Relaxed surfaces of Na4C21B3 (Amm2)

Miller indices refer to the conventional cell with roughly a = 18.2 Å, b = 7.6 Å, c = 4.4 Å. A slab's termination, or an adsorbate's site, needn't be the most stable one. Unless it was free, the lattice is the bulk crystal's, which may come from another functional.

A (011) slab (9 B, 63 C and 12 Na atoms), relaxed in r2SCAN with the first 28 atoms held:
84
Lattice="4.3842 0 0 0 18.0557 0 0 0 25.0805" pbc="T T F"
C 1.439 4.503 11.216
B 2.954 4.505 11.21
C 1.439 13.552 11.216
B 2.954 13.551 11.21
C 1.461 0 11.263
C 2.923 0 11.264
C 1.42 9.028 11.333
C 2.856 9.028 11.379
C 0.727 0 12.532
C 3.653 0 12.53
Na 2.189 2.284 12.533
C 0.757 4.504 12.479
C 3.704 4.503 12.526
Na 2.184 6.776 12.542
Na 2.184 11.28 12.542
C 0.757 13.552 12.479
C 3.704 13.552 12.526
Na 2.189 15.772 12.533
C 0.665 9.028 12.554
C 3.613 9.028 12.601
C 1.513 4.503 13.701
C 2.95 4.504 13.748
C 1.513 13.553 13.701
C 2.95 13.552 13.748
C 1.458 0 13.798
C 2.919 0 13.799
B 1.416 9.028 13.871
C 2.931 9.028 13.864
Na 2.401 2.167 6.976
Na 2.401 15.889 6.976
C 3.561 4.386 7.313
C 3.561 13.67 7.313
Na 2.351 6.681 7.472
Na 2.351 11.375 7.472
C 0.673 0 7.62
C 3.735 0 7.619
B 0.539 4.392 7.649
C 0.65 9.028 7.581
B 0.539 13.663 7.649
C 3.783 9.028 7.776
C 1.529 4.415 8.734
C 2.974 4.408 8.656
C 1.529 13.641 8.734
C 2.974 13.647 8.656
C 1.475 0 8.812
C 2.927 0 8.813
C 1.442 9.028 8.798
C 2.841 9.028 8.763
C 3.707 4.456 9.893
C 3.707 13.6 9.893
C 0.731 0 10.034
C 3.662 0 10.036
C 0.744 4.459 9.95
C 0.744 13.597 9.95
C 0.752 9.028 10.052
B 3.641 9.028 10.086
C 0.725 0 15.027
C 3.657 0 15.026
B 0.736 4.444 14.999
C 3.622 4.445 15.028
B 0.736 13.612 14.999
C 3.622 13.61 15.028
C 3.625 9.028 15.129
C 0.661 9.028 15.184
C 1.465 0 16.249
C 2.92 0 16.249
C 1.529 4.358 16.316
C 2.928 4.371 16.281
C 2.839 9.028 16.346
C 1.529 13.697 16.316
C 2.928 13.685 16.281
C 1.392 9.028 16.421
C 0.665 0 17.446
C 3.724 0 17.445
C 0.617 4.299 17.353
B 3.821 9.028 17.44
C 0.617 13.756 17.353
C 3.734 4.286 17.491
C 3.734 13.769 17.491
Na 1.951 6.716 17.614
Na 1.951 11.34 17.614
C 0.802 9.028 17.759
Na 2.256 2.142 17.983
Na 2.256 15.914 17.983
